Relaxed point defects in BaCo2Al9 (P6/mmm)

Each is one defect in a periodic cell, named by the atoms that it adds and removes. Nearby atoms may have rearranged, and its site needn't be the most stable one. Unless it was free, the lattice is the bulk crystal's, which may come from another functional.

One interstitial H atom (Al18Ba2Co4H), relaxed in r2SCAN with the lattice free:
25
Lattice="-3.9166 -6.8695 0 7.8332 0 0 0 0 7.9378" pbc="T T T"
Al 0.019 -6.866 0.043
Al 1.892 -3.443 0.01
Al 5.809 -3.42 0.01
Al -1.434 -5.381 1.979
Al 1.328 -5.367 1.979
Al 3.849 -3.881 1.979
Al -0.068 -2.982 1.979
Al 2.483 -1.482 1.979
Al 5.245 -1.496 1.979
Al 0.019 -6.866 3.915
Al 1.892 -3.443 3.948
Al 5.809 -3.42 3.948
Ba 3.899 -6.866 3.969
Co -0.075 -4.599 3.974
Co 3.842 -2.264 3.974
H -2.147 -6.866 5.948
Al 1.325 -5.384 5.948
Al -1.404 -5.224 5.948
Al 3.889 -3.919 5.948
Al -0.028 -2.944 5.948
Al 2.513 -1.639 5.948
Al 5.241 -1.479 5.948
Ba 3.899 -6.866 7.927
Co -0.075 -4.599 7.923
Co 3.842 -2.264 7.923
